Relaxed structures: PtSi3 on amorphous ZrO2

The learned potential PET-MAD made the oxide and the electrode by melting and quenching. DFT then relaxed the atoms toward forces of 0.1 eV/Å.

A periodic stack of oxide and electrode (O84Pt21Si64Zr42), relaxed in r2SCAN:
211
Lattice="10.5 0 0 0 10.5 0 0 0 27.4264" pbc="T T T"
Zr 1.996 3.202 0.049
Zr 2.006 8.441 0.226
Zr 9.619 0.628 0.343
Zr 7.361 3.175 0.629
Zr 9.659 6.029 0.634
O 3.153 4.724 0.665
O 3.471 9.815 0.894
O 3.404 1.91 0.969
O 0.84 9.974 0.982
O 0.703 1.963 1.133
O 6.064 7.256 1.116
O 0.665 4.488 1.16
O 0.774 7.101 1.196
O 3.386 7.207 1.223
O 6.117 9.84 1.233
O 5.807 4.615 1.657
O 8.584 4.585 1.689
O 8.619 1.844 1.759
O 6.181 2.074 1.967
Zr 2.255 0.689 2.105
O 8.746 7.143 2.118
O 8.736 9.905 2.054
Zr 2.113 5.704 2.197
Zr 4.692 8.609 2.169
Zr 10.157 3.118 2.65
Zr 7.052 6.16 2.68
Zr 7.123 0.461 2.818
Zr 5.32 3.34 3.323
O 3.451 4.529 3.324
O 3.027 9.705 3.413
O 5.228 6.978 3.515
O 3.806 1.857 3.631
O 1.306 1.996 3.55
Zr 9.173 8.594 3.581
O 0.653 4.664 3.688
O 5.589 9.631 3.747
O 2.516 6.978 3.773
O 7.016 4.507 3.952
O 0.266 9.864 4.136
O 9.271 2.228 4.266
O 7.647 7.397 4.309
O 6.284 1.596 4.529
O 0.006 7.31 4.484
O 7.955 9.983 4.689
Zr 1.715 8.551 4.817
Zr 4.259 0.357 4.931
Zr 2.63 3.228 4.962
Zr 4.02 6.037 4.967
Zr 0.145 1.206 5.24
O 4.876 4.143 5.242
Zr 0.259 5.551 5.532
Zr 6.259 8.353 5.453
O 2.22 0.067 5.688
O 3.886 8.269 5.705
O 2.39 5.077 5.782
O 0.991 2.826 6.006
Zr 6.964 4.707 5.972
O 8.883 5.128 6.032
O 5.834 6.41 6.04
Zr 7.348 0.824 6.297
O 3.817 2.044 6.254
O 5.633 10.235 6.313
O 9.413 0.759 6.899
O 7.028 2.846 6.962
Si 1.286 7.349 7.357
Si 3.371 8.343 7.426
Si 2.199 10.4 7.459
Si 3.345 1.85 7.874
Si 7.323 8.546 8.09
Si 10.455 0.368 8.239
Si 6.606 3.128 8.587
Si 1.106 5.364 8.629
Si 5.201 7.523 8.651
Si 10.408 8.616 8.746
Si 5.391 5.225 9.024
Si 2.105 3.355 9.099
Si 7.015 0.128 9.236
Si 9.44 5.113 9.328
Si 4.954 1.835 9.525
Pt 8.627 7.358 9.7
Pt 0.395 1.885 10.021
Pt 8.328 3.206 10.13
Si 7.24 5.494 10.441
Pt 1.796 8.477 10.383
Si 3.723 4.402 10.532
Si 8.77 0.833 10.644
Si 1.882 0.251 10.652
Si 4.34 8.243 10.681
Pt 5.131 10.434 10.906
Pt 0.556 5.944 10.965
Si 10.134 8.32 11.36
Si 10.372 3.727 11.596
Pt 4.471 2.612 11.942
Si 6.601 3.508 11.886
Si 7.75 7.761 11.931
Pt 3.104 6.253 12.011
Si 3.338 0.507 12.454
Si 5.263 7.014 12.631
Si 6.642 9.836 12.571
Pt 9.195 10.023 12.606
Pt 1.535 2.376 12.798
Pt 7.227 5.558 12.928
Si 1.461 7.776 12.9
Pt 7.474 1.601 12.98
Si 1.525 4.86 13.172
Si 8.781 3.662 13.298
Si 0.592 0.275 13.762
Pt 9.628 7.499 13.873
Si 3.399 3.051 14.145
Si 3.886 5.395 14.119
Si 2.601 9.491 14.07
Si 5.731 8.579 14.263
Si 8.888 1.001 14.838
Si 6.045 4.59 14.835
Si 6.21 2.172 14.893
Si 7.471 7.1 14.874
Si 0.079 5.598 14.995
Si 0.762 2.171 15.179
Pt 9.355 3.472 15.6
Pt 4.139 9.11 15.883
Si 4.421 1.034 16.023
Si 10.179 8.585 16.006
Si 3.93 6.632 16.106
Pt 1.449 10.252 16.146
Pt 2.642 2.701 16.475
Si 8.326 9.966 16.62
Pt 6.43 5.975 16.81
Si 6.387 8.582 16.846
Si 2.233 5.154 17.012
Si 8.864 5.445 16.962
Si 6.988 1.91 17.157
Si 2.267 8.191 17.282
Pt 0.363 6.684 17.356
Si 9.082 3.129 18.057
Si 5.872 3.897 18.096
Si 0.912 2.721 18.294
Pt 4.752 1.742 18.356
Si 4.357 5.8 18.365
Si 1.035 0.372 18.505
Pt 8.613 0.816 18.676
Si 3.291 3.675 18.75
Si 7.638 4.974 19.018
Si 3.723 8.091 19.208
Si 6.041 8.751 19.164
Si 3.292 0.133 19.396
Si 9.899 7.509 19.439
Si 6.446 0.57 19.567
Si 7.574 7.159 19.96
Si 10.016 9.845 19.978
O 3.091 7.528 20.709
Zr 2.196 2.481 20.911
O 10.305 6.68 20.956
O 3.235 0.613 21.098
O 6.686 1.232 21.126
O 0.15 2.582 21.193
O 1.872 4.587 21.302
Zr 8.759 1.737 21.449
O 4.875 5.174 21.436
O 8.438 3.788 21.547
Zr 10.345 4.652 21.574
O 7.285 6.949 21.645
O 5.23 9.686 21.862
Zr 3.19 9.19 21.983
Zr 6.665 4.835 22.081
Zr 3.193 5.918 22.078
O 3.606 2.66 22.488
Zr 10.335 8.321 22.476
O 1.302 9.787 22.497
O 8.466 9.234 22.63
Zr 5.196 1.151 22.756
Zr 6.554 8.555 22.872
O 6.248 3.031 23.008
O 1.679 7.251 23.092
O 4.399 7.666 23.217
O 9.06 1.457 23.515
O 0.118 4.385 23.48
O 6.62 0.055 23.81
O 1.316 1.99 23.791
O 9.615 6.727 23.763
O 3.491 10.149 23.822
O 2.79 5.077 23.879
O 6.526 5.548 23.945
Zr 2.974 3.082 24.381
O 10.319 9.199 24.423
Zr 1.408 0.09 24.459
Zr 8.56 10.218 24.582
O 4.756 1.887 24.704
O 8.284 3.942 24.723
Zr 1.039 5.953 24.66
O 7.291 8.204 24.81
Zr 9.961 2.856 24.925
Zr 6.208 3.505 25.03
Zr 8.201 6.145 25.095
Zr 3.828 8.293 25.075
O 1.313 3.859 25.691
O 10.354 0.847 25.758
O 4.41 4.232 25.794
O 2.325 9.509 25.947
O 2.675 1.717 26.038
O 2.287 7.048 25.966
O 10.029 5.624 26.089
O 5.11 9.671 26.066
O 5.149 7.173 26.161
O 8.177 10.074 26.647
Zr 4.466 0.965 26.718
O 6.176 2.127 26.715
O 6.813 4.784 26.689
O 9.003 2.582 26.856
O 8.226 7.122 26.935
Zr 6.724 8.564 26.971
Zr 4.909 5.552 27.35

A periodic stack of oxide and electrode (O84Pt21Si64Zr42), relaxed in r2SCAN:
211
Lattice="10.5 0 0 0 10.5 0 0 0 27.7296" pbc="T T T"
Zr 3.778 10.371 0.223
Zr 7.751 1.678 0.283
Zr 3.535 3.25 0.527
O 6.924 10.3 0.749
O 7.16 3.632 0.924
Zr 9.608 6.768 1.013
O 5.764 6.524 1.099
O 4.694 8.78 1.087
O 1.642 2.59 1.228
O 9.562 2.584 1.292
O 2.01 10.312 1.371
O 2.036 7.367 1.614
O 7.895 8.089 1.631
O 4.401 1.525 1.658
O 3.74 4.757 1.894
O 10.14 10.414 1.924
Zr 4 7.09 2.07
O 7.519 1.524 2.447
O 8.691 5.453 2.383
Zr 8.137 9.863 2.481
Zr 0.663 1.748 2.725
Zr 7.986 3.534 2.833
Zr 1.326 8.841 2.798
O 10.089 7.641 2.972
Zr 5.509 1.268 3.365
O 3.33 8.65 3.407
O 5.872 3.361 3.627
O 6.42 9.964 3.607
O 9.816 2.97 3.775
O 4.925 6.29 3.801
O 2.2 2.873 3.878
Zr 3.74 4.396 3.897
O 1.344 0.198 4.018
Zr 8.846 6.478 4.186
O 2.384 5.703 4.389
O 8.964 10.167 4.437
O 3.977 0.807 4.71
O 7.957 4.545 4.731
O 7.478 7.67 5.006
O 1.204 8.444 5.138
O 6.73 1.512 5.208
Zr 3.34 9.402 5.253
O 10.214 5.813 5.463
Zr 5.539 7.138 5.5
O 4.185 3.294 5.623
Zr 2.55 2.06 5.724
Zr 9.97 3.654 5.677
Zr 7.199 10.066 5.671
Zr 0.098 10.179 5.721
O 5.35 9.184 5.816
O 0.333 1.747 5.884
Zr 6.381 3.393 5.915
O 3.548 7.489 5.981
Zr 1.714 6.492 6.059
O 1.433 4.091 6.388
O 5.582 5.335 6.392
O 2.238 0.057 6.642
O 8.374 3.267 6.843
O 8.9 9.546 6.848
Si 1.499 4.015 8.124
Si 5.074 5.413 8.083
Si 6.786 0.979 8.245
Si 1.638 10.296 8.256
Si 9.245 9.447 8.508
Si 8.212 3.229 8.569
Pt 0.744 8.127 8.641
Pt 2.797 6.011 8.652
Si 6.535 7.276 8.661
Si 3.524 2.497 8.757
Pt 5.825 3.26 8.791
Si 5.53 9.364 8.844
Si 0.675 1.853 8.984
Si 3.304 8.418 9.035
Si 9.874 4.84 9.187
Si 8.847 7.095 9.232
Pt 8.942 1.097 9.518
Si 3.165 0.426 9.978
Pt 5.576 0.732 10.307
Si 0.966 6.702 10.619
Pt 2.193 2.563 10.82
Si 5.46 4.699 10.767
Si 5.57 7.121 10.991
Si 3.013 4.863 11.06
Pt 3.161 7.503 11.229
Si 9.339 2.73 11.278
Pt 0.338 4.569 11.501
Si 8.778 7.504 11.566
Si 9.589 0.224 11.728
Pt 7.194 3.425 11.907
Pt 0.465 8.731 11.922
Si 1.916 0.271 12.061
Si 4.191 1.796 12.073
Si 5.965 10.257 12.403
Si 8.753 5.302 12.48
Pt 6.822 8.092 12.818
Si 7.749 1.236 12.968
Pt 0.429 1.955 12.986
Pt 4.647 3.925 13.095
Si 3.275 6.009 13.225
Si 2.492 8.459 13.384
Pt 3.779 0.052 13.757
Si 5.499 6.373 13.791
Si 0.827 4.167 13.906
Si 6.828 4.442 13.997
Si 10.09 9.031 14.103
Si 4.311 2.174 14.811
Si 2.953 4.106 14.895
Si 9.461 5.288 14.887
Si 7.871 8.543 15.032
Si 5.448 9.477 14.985
Si 0.179 0.639 15.084
Si 7.942 1.774 15.269
Si 1.731 8.023 15.637
Pt 10.013 2.836 15.729
Si 2.245 10.325 15.681
Si 5.399 7.292 15.874
Pt 9.912 7.417 15.974
Pt 7.615 4.227 16.166
Pt 6.97 10.428 16.544
Si 5.914 2.252 16.584
Si 7.527 6.607 16.685
Si 9.447 9.822 16.67
Si 3.717 5.077 16.941
Si 1.395 2.837 17.191
Si 3.473 7.418 17.151
Si 2.803 1.029 17.581
Si 10.356 6.176 18.008
Pt 5.507 4.074 18.143
Si 9.539 2.431 18.19
Si 1.772 4.891 18.238
Si 8.613 4.549 18.386
Si 6.05 9.356 18.529
Si 8.319 0.442 18.572
Si 7.436 7.494 18.928
Pt 3.967 8.361 19.246
Si 4.312 0.48 19.342
Pt 0.939 1.288 19.267
Si 4.688 6.025 19.535
Si 9.72 7.618 19.702
Si 4.435 2.919 19.868
Si 2.01 3.349 19.937
Si 6.976 5.337 19.946
Si 2.261 9.883 19.947
Si 10.057 9.949 19.92
O 1.794 6.372 21.148
O 9.651 6.87 21.246
O 8.144 2.1 21.335
O 1.109 3.781 21.311
O 5.072 3.224 21.425
O 7.256 8.651 21.365
Zr 7.396 0.095 21.528
O 9.763 10.35 21.594
Zr 10.145 2.223 21.725
O 2.094 9.652 21.656
O 5.532 0.436 21.772
Zr 3.217 7.439 21.878
Zr 6.98 3.592 22.27
Zr 0.438 5.58 22.336
Zr 7.909 7.189 22.42
Zr 3.683 0.293 22.562
O 9.503 4.023 22.61
O 2.618 2.015 22.685
Zr 3.555 3.953 22.841
O 4.322 5.945 22.775
O 7.36 5.353 23.222
Zr 0.409 9.54 23.23
O 1.626 7.89 23.375
O 9.294 8.212 23.538
O 4.156 8.868 23.483
O 10.405 1.37 23.631
O 1.915 5.042 23.555
O 7.585 10.49 23.649
O 5.389 3.824 23.833
O 6.459 7.657 23.847
O 7.8 2.607 23.975
O 4.839 0.852 24.243
O 2.111 10.403 24.226
O 9.911 5.959 24.539
Zr 5.587 5.967 24.557
Zr 5.974 9.534 24.633
Zr 1.7 1.914 24.752
O 3.228 3.238 24.79
Zr 8.861 4.175 24.76
Zr 8.663 0.906 25.15
Zr 2.787 8.428 25.167
O 10.195 9.764 25.243
O 0.467 3.646 25.252
O 3.453 6.479 25.279
Zr 5.19 2.454 25.445
O 7.105 4.784 25.617
Zr 1.626 5.472 25.561
Zr 9.432 7.804 25.642
O 1.08 7.393 25.826
O 7.592 8.993 25.931
O 6.771 1.331 26.165
O 5.757 6.848 26.341
O 4.835 9.377 26.284
O 8.915 2.831 26.388
O 1.007 1.475 26.58
O 3.853 1.617 26.826
O 2.298 9.539 26.789
O 5.01 3.957 26.975
O 2.206 4.244 27.112
O 9.114 0.487 27.155
O 8.178 6.707 27.236
Zr 0.259 3.306 27.469
Zr 6.559 5.23 27.536
O 10.386 5.301 27.572
O 10.127 8.38 27.621
Zr 0.474 10.206 27.568
Zr 6.513 8.323 27.715

A periodic stack of oxide and electrode (O84Pt21Si64Zr42), relaxed in r2SCAN:
211
Lattice="10.5 0 0 0 10.5 0 0 0 27.7508" pbc="T T T"
O 4.702 0.019 0.117
O 0.966 0.839 0.196
Zr 4.108 8.593 0.221
Zr 8.008 2.853 0.336
Zr 1.579 5.885 0.264
O 9.312 4.509 0.366
Zr 2.094 2.493 0.548
O 6.075 2.013 0.735
O 8.692 0.94 0.785
O 6.861 8.84 0.846
O 4.976 6.681 0.915
O 6.694 4.589 0.959
O 2.499 7.6 1.221
O 8.139 6.798 1.371
Zr 4.953 3.902 1.57
O 2.391 4.465 1.591
O 0.311 6.404 1.746
O 3.536 1.678 1.828
O 9.548 9.265 1.855
Zr 5.316 0.557 2.13
Zr 10.082 0.883 2.257
Zr 9.162 5.245 2.28
O 4.417 9.109 2.255
O 8.914 2.886 2.365
O 1.107 2.263 2.467
Zr 0.767 8.115 2.838
Zr 7.707 8.334 2.761
Zr 4.211 7.136 2.921
O 1.29 10.141 2.855
O 5.636 2.66 3.02
O 7.041 10.408 3.097
O 4.33 5.006 3.238
O 6.213 7.105 3.378
Zr 2.493 1.152 3.62
Zr 2.05 4.632 3.691
O 2.248 6.755 3.693
O 9.447 7.367 3.669
O 0.078 4.501 3.773
O 7.982 4.819 3.881
O 4.372 0.552 4.155
O 9.503 1.003 4.262
O 3.043 3.032 4.388
Zr 8.92 3.206 4.43
Zr 5.173 3.374 4.818
O 0.88 8.442 4.941
O 7.626 8.631 4.865
O 4.3 7.669 4.993
Zr 7.449 0.294 5.062
O 7.167 2.323 5.151
Zr 6.248 6.92 5.48
O 2.068 0.649 5.594
O 5.764 5.051 5.596
Zr 9.486 8.084 5.681
O 2.356 5.271 5.802
Zr 2.449 7.396 5.918
O 10.276 2.851 6.097
O 6.003 10.156 6.216
Zr 4.146 0.183 6.286
O 8.192 6.594 6.387
Zr 0.296 0.844 6.54
O 4.695 2.216 6.5
O 8.998 10.122 6.454
O 3.188 9.004 7.105
Si 2.372 4.543 7.352
Si 0.241 3.442 7.621
Si 0.349 7.592 7.935
Si 5.192 2.423 8.131
Si 7.917 6.474 8.065
Si 5.533 6.635 8.183
Si 8.567 10.407 8.221
Si 7.618 2.162 8.568
Si 2.559 6.551 8.657
Pt 8.836 4.358 8.817
Pt 4.329 4.516 8.773
Si 2.931 9.407 8.765
Si 0.565 9.936 8.91
Si 1.187 1.748 9.093
Si 0.45 5.556 9.076
Si 4.685 0.391 9.207
Pt 8.979 8.27 9.334
Si 6.548 4.594 9.726
Pt 6.754 9.898 10.02
Si 5.512 7.85 10.2
Si 9.965 2.728 10.346
Pt 3.222 1.983 10.423
Si 8.643 6.294 10.638
Pt 3.013 7.895 10.661
Si 8.089 1.494 10.965
Si 2.527 4.158 11.169
Pt 0.525 9.419 11.232
Pt 0.083 4.963 11.37
Si 4.035 5.971 11.565
Si 8.728 9.729 11.635
Si 6.609 3.164 11.699
Pt 6.496 6.058 11.663
Si 1.494 1.046 11.842
Si 4.931 1.545 11.995
Si 1.07 7.132 11.963
Si 5.884 9.9 12.279
Si 10.471 2.854 12.731
Si 3.779 8.916 12.719
Si 8.755 5.481 13.096
Si 3.36 4.348 13.437
Pt 8.591 1.702 13.524
Si 6.929 7.314 13.728
Pt 4.784 6.252 13.833
Pt 1.674 10.096 13.794
Pt 6.888 4.06 13.86
Pt 7.725 9.532 13.857
Si 4.775 2.608 14.074
Si 0.784 7.782 14.284
Si 1.47 3.49 14.378
Si 9.927 0.007 14.533
Pt 9.033 7.132 14.921
Pt 3.617 8.547 15.101
Si 4.222 0.44 15.298
Si 1.566 1.379 15.489
Si 8.453 3.037 15.493
Si 6.574 0.303 15.561
Si 3.732 6.223 15.934
Si 5.875 3.565 16.12
Si 8.677 5.253 16.31
Pt 6.303 5.978 16.296
Si 7.678 8.642 16.275
Si 1.586 4.692 16.354
Pt 9.935 1.476 16.499
Pt 1.496 7.136 16.546
Si 2.128 9.549 16.65
Si 5.35 8.275 16.752
Si 3.611 3.518 17.008
Pt 3.13 1.148 17.348
Pt 7.179 1.888 17.343
Si 8.631 10.38 17.651
Si 0.458 3.208 17.922
Si 9.479 4.903 18.522
Si 5.196 1.153 18.627
Si 0.095 7.02 18.595
Si 6.147 5.581 18.652
Si 3.912 4.922 18.889
Si 2.372 6.799 18.932
Si 5.15 9.269 18.935
Si 7.512 3.667 18.978
Si 1.916 1.897 19.311
Si 6.959 7.691 19.442
Si 9.676 9.14 19.362
Si 3.064 8.755 20.02
Si 1.163 10.284 20.034
Si 3.328 3.358 20.537
O 7.455 2.999 20.575
O 7.312 7.63 21.096
Zr 6.072 1.503 21.29
O 7.015 10.232 21.389
O 2.601 4.516 21.52
O 4.818 6.661 21.559
O 4.495 2.982 21.759
Zr 5.353 8.637 21.807
O 0.633 10.276 21.819
O 9.368 5.379 21.992
O 1.209 7.018 22.013
O 0.168 3.26 22.079
Zr 8.848 9.907 22.1
O 4.639 0.261 22.174
Zr 8.572 3.494 22.237
O 9.145 1.397 22.604
Zr 0.995 5.123 22.607
Zr 4.486 5.13 22.562
Zr 1.969 8.688 22.603
O 6.812 4.928 22.776
Zr 8.03 6.691 22.797
Zr 0.75 1.535 23.06
O 6.732 2.26 23.211
O 9.428 8.281 23.162
O 3.855 8.363 23.388
O 6.521 8.047 23.535
Zr 3.95 1.343 23.712
O 2.345 2.684 23.652
O 2.814 5.534 23.817
O 2.266 0.127 23.89
O 7.905 10.183 24.001
O 8.56 3.585 24.31
O 5.105 5.733 24.518
O 9.023 6.142 24.544
O 1.453 7.93 24.539
O 0.694 4.441 24.591
O 10.465 1.017 24.827
O 4.556 3.114 24.837
Zr 6.449 4.174 24.754
Zr 8.302 1.512 24.854
O 5.071 0.312 25.082
Zr 3.52 7.227 25.052
Zr 10.033 7.75 25.209
Zr 6.525 9.224 25.185
Zr 2.592 3.977 25.388
Zr 9.648 4.59 25.967
Zr 1.454 0.027 26.099
O 6.762 2.581 26.073
O 2.764 1.685 26.247
O 7.377 5.188 26.262
O 5.218 7.875 26.293
O 7.951 8.043 26.279
O 7.482 0.179 26.367
O 2.939 5.858 26.447
O 9.222 2.605 26.492
O 2.783 8.973 26.463
O 10.271 9.344 26.507
O 0.108 6.402 26.63
Zr 5.008 1.695 26.708
O 1.258 3.931 27.021
O 4.007 3.388 27.521
Zr 6.784 6.59 27.659
Zr 8.562 9.579 27.69

A periodic stack of oxide and electrode (O84Pt21Si64Zr42), relaxed in r2SCAN:
211
Lattice="10.5 0 0 0 10.5 0 0 0 27.9283" pbc="T T T"
O 2.848 0.385 0.4
Zr 7.175 5.642 0.408
Zr 3.982 7.349 0.4
Zr 8.947 9.124 0.38
O 8.859 2.366 0.644
O 1.317 2.685 0.606
O 5.151 9.085 0.565
O 2.212 8.249 0.933
Zr 6.742 2.233 1.147
O 7.513 7.877 1.224
O 0.242 10.46 1.152
O 0.918 5.135 1.253
O 5.442 6.244 1.347
O 10.068 7.861 1.509
O 3.379 3.913 1.656
O 6.488 4.098 1.771
O 8.124 10.309 1.827
O 8.634 5.476 1.861
O 5.423 0.918 2.006
Zr 2.156 9.99 2.132
Zr 1.286 6.84 2.285
Zr 6.242 9.382 2.345
Zr 9.68 1.289 2.501
O 3.505 6.886 2.572
O 10.071 3.292 2.784
Zr 1.645 3.408 2.76
Zr 4.589 5.03 2.835
Zr 8.625 7.272 3
O 1.425 1.264 3.053
O 7.704 2.08 3.114
O 4.185 9.553 3.22
Zr 8.123 4.128 3.362
O 1.964 5.207 3.607
O 1.773 8.625 3.552
O 6.637 7.895 3.671
O 0 6.771 3.846
O 4.032 3.088 3.984
Zr 4.694 1.098 4.138
O 6.176 4.6 4.104
O 6.524 10.44 4.295
O 8.993 8.779 4.373
O 9.743 1.079 4.54
O 8.373 5.791 4.486
Zr 3.556 7.838 4.471
O 4.069 5.773 4.826
O 1.383 3.222 5.015
O 3.085 0.615 5.115
Zr 7.818 1.398 5.319
O 8.38 3.428 5.373
Zr 1.233 1.25 5.477
O 5.804 2.058 5.63
Zr 10.419 7.867 5.573
Zr 7.219 8.745 5.588
Zr 5.149 3.979 5.669
Zr 2.017 5.095 5.656
O 2.011 7.181 5.683
O 5.078 8.296 5.959
O 0.656 9.716 5.966
O 8.501 7.365 6.42
Zr 8.438 5.171 6.468
O 7.929 10.345 6.499
O 0.11 5.507 6.713
O 6.389 5.244 6.751
O 3.511 4.432 6.939
Si 0.955 9.788 7.648
Si 4.923 8.004 7.656
Pt 1.675 1.444 8.247
Si 6.032 5.923 8.321
Si 0.037 5.931 8.456
Si 2.77 8.533 8.452
Si 3.813 0.459 8.716
Si 8.113 2.651 8.674
Si 3.906 4.825 8.654
Si 9.946 8.179 8.664
Si 6.026 9.716 8.797
Si 10.416 2.588 9.321
Pt 8.235 5.986 9.356
Si 2.273 6.387 9.431
Si 2.568 3.163 9.744
Si 7.611 0.619 9.85
Si 7.946 8.307 10.121
Pt 0.77 4.651 10.402
Si 7.628 3.972 10.559
Si 0.531 8.915 10.573
Pt 2.627 9.907 10.565
Pt 5.197 0.447 10.749
Si 5.669 8.435 10.923
Si 5.439 4.482 11.264
Si 4.258 6.566 11.292
Si 4.061 2.437 11.438
Si 10.149 1.653 11.453
Pt 9.073 10.004 11.507
Pt 1.891 7.082 11.793
Si 8.211 6.001 12.09
Si 1.756 0.938 12.18
Si 6.974 0.464 12.35
Si 9.868 7.689 12.428
Pt 9.212 3.708 12.477
Si 1.188 4.168 12.789
Si 3.011 9.02 12.778
Pt 5.984 6.095 13.158
Pt 5.441 9.244 13.317
Si 7.248 2.513 13.457
Pt 3.038 2.392 13.627
Si 5.146 3.766 13.59
Si 9.857 9.899 13.799
Si 2.045 6.016 14.013
Pt 1.741 10.354 14.446
Si 4.308 0.497 14.451
Si 9.776 2.785 14.61
Si 7.544 9.589 14.648
Pt 9.761 5.234 14.913
Si 9.53 7.738 14.939
Si 7.399 5.874 15.133
Si 5.285 7.611 15.087
Pt 4.156 5.335 15.187
Si 1.401 8.061 15.177
Si 1.267 2.032 15.524
Pt 7.995 1.481 15.553
Si 3.238 3.2 16.005
Si 5.575 1.197 16.287
Si 8.252 3.811 16.477
Si 3.27 10.021 16.523
Pt 7.365 7.899 16.56
Pt 3.364 7.694 16.659
Si 5.929 4.649 16.83
Si 2.575 5.221 17.099
Si 0.272 5.382 17.11
Si 7.095 10.216 17.23
Si 9.391 0.62 17.406
Pt 1.351 0.583 17.457
Si 9.574 8.721 17.525
Pt 4.739 2.74 17.793
Si 1.132 7.52 17.756
Si 5.346 7.905 18.022
Pt 9.205 4.365 18.57
Si 8.248 6.629 18.558
Si 3.407 0.825 18.829
Si 5.607 5.772 18.909
Si 3.482 4.8 19.226
Si 9.439 2.014 19.365
Si 5.169 9.825 19.434
Pt 7.448 0.237 19.594
Si 6.396 2.391 19.665
Si 8.652 8.579 19.793
Si 1.081 8.537 19.924
Si 1.285 0.371 19.99
Si 7.329 4.533 19.973
Si 4.119 2.709 20.115
O 10.082 8.327 20.758
O 4.492 9.427 21.005
O 1.923 7.776 21.195
O 0.885 4.489 21.369
O 7.765 5.124 21.518
O 5.918 7.491 21.785
Zr 3.384 0.915 21.929
Zr 2.718 4.175 21.91
Zr 9.681 1.019 21.984
O 4.048 5.762 22.079
Zr 3.767 7.774 22.167
O 8.386 2.727 22.3
Zr 9.676 4.342 22.279
Zr 6.34 9.461 22.289
O 7.804 0.274 22.373
Zr 6.106 5.674 22.609
O 5.285 0.711 22.841
O 9.848 6.378 22.89
Zr 0.507 7.979 22.868
O 2.56 9.847 22.985
O 0.244 2.308 23.051
O 2.798 2.417 23.117
O 10.123 9.749 23.164
Zr 6.835 1.961 23.317
O 5.825 3.807 23.345
O 4.804 8.677 23.71
O 2.131 4.793 23.92
O 2.363 7.497 23.93
O 7.329 8.7 24.013
O 9.897 4.294 24.372
O 7.418 5.789 24.386
O 4.989 6.209 24.477
O 8.409 0.975 24.637
Zr 1.259 3.103 24.673
O 10.239 7.857 24.937
Zr 3.071 9.364 24.885
Zr 9.289 6.066 25.029
Zr 8.982 9.541 24.955
O 6.636 2.5 25.261
Zr 3.064 5.905 25.382
Zr 5.958 7.994 25.445
Zr 6.021 4.443 25.459
O 4.096 4.146 25.776
O 4.827 10.067 25.818
O 1.511 10.027 25.873
O 2.369 2.08 26.139
O 3.786 7.798 26.188
O 10.275 2.475 26.329
Zr 8.237 1.904 26.431
O 1.329 4.562 26.388
O 7.863 8.519 26.473
O 6.12 6.354 26.73
O 9.504 0.011 26.793
O 9.162 5.631 27.03
Zr 0.993 0.893 27.226
O 7.222 3.857 27.193
O 6.864 0.838 27.514
O 3.237 5.693 27.511
Zr 4.759 0.444 27.591
Zr 3.091 3.56 27.568
O 4.825 2.465 27.839
Zr 10.353 4.132 27.853
